Rb2CdGeSe4 (I-42m)

This crystal was built from K2CdGeSe4 (I-42m; itself a constructed crystal) by replacing K by Rb.

Method
We optimised the atoms and lattice with plane-wave r2SCAN in our DFT code, keeping the symmetry. We then ran the hybrid HSE06 (our DFT code) on the result. For comparison we relaxed it with PBEsol (our DFT code) and the machine-learned potential PET-OMat-S.

Computing times, on virtual CPUs of a shared AMD EPYC server
Method | k-points | One run
r2SCAN (our DFT code) | 5×5×5 | 69 s on 1 CPU
PBEsol (our DFT code) | 5×5×5 | 38 s on 1 CPU
r2SCAN+D3(BJ) (our DFT code) | 5×5×5 | 40 s on 1 CPU
MGGAC (VASP) | 5×5×5 | not given
B1WC (VASP) | 3×3×3 | not given
HSE06 (our DFT code) | 3×3×3 | 68 s on 1 CPU
HSE06+BSE (VASP) | 5×5×5 | not given
PET-OMat-S | n/a | under 1 s on 1 CPU
One run is the wall time to compute the 8-atom cell from scratch, at fixed geometry with those k-points, plus any analysis of its bands, orbitals and charges, which differs between methods. The time of a method with +BSE in its name includes its semilocal bands and screening, but not the run whose gap it borrows.

Properties
Band gap (eV): r2SCAN gives 2.22, HSE06 gives 2.80, PBEsol gives 1.69
Formation energy (eV/atom): r2SCAN gives −0.964, PBEsol gives −0.785, PET-OMat-S gives −0.799
Volume per atom (Å³): r2SCAN gives 29.93, PBEsol gives 28.70, PET-OMat-S gives 31.41
Mean static permittivity: r2SCAN gives 8.1, PBEsol gives 9.0
Bulk modulus (GPa): PBEsol gives 22, PET-OMat-S gives 18
Harmonic-mean electron mass (m_e): r2SCAN gives 0.528, PBEsol gives 0.477
Harmonic-mean hole mass (m_e): r2SCAN gives 0.72, PBEsol gives 0.60
Mean electronic permittivity: r2SCAN gives 4.85, PBEsol gives 5.66

In r2SCAN the gap is indirect; the valence edge is mainly Se p; the conduction edge is mainly Se p and Ge s. Excitons were added by the Bethe-Salpeter equation (HSE06+BSE, in VASP), on r2SCAN bands moved rigidly to the gap of HSE06. In tests, such excitons' binding energies lay 10 to 90% above those of published calculations. The ions are held still. In a polar crystal their screening weakens the real binding, at times severalfold if it is well under 1 eV. In HSE06+BSE, the lowest direct exciton's binding energy is 0.51 eV. The binding energy counts from the smallest direct gap, and that exciton is dark or weak.

Stability
At 0 K, r2SCAN finds no imaginary vibration at the zone centre.

Structure
{"space_group": "I-42m (No. 121)", "abc_angstrom": [8.322, 8.322, 6.913], "angles": [90, 90, 90], "sites": [["Rb", "4c", 0, 0.5, 0], ["Ge", "2b", 0, 0, 0.5], ["Se", "8i", 0.3421, 0.3421, 0.2169], ["Cd", "2a", 0, 0, 0]]}

Cd has 4 Se at 2.70 Å; Ge has 4 Se at 2.39 Å.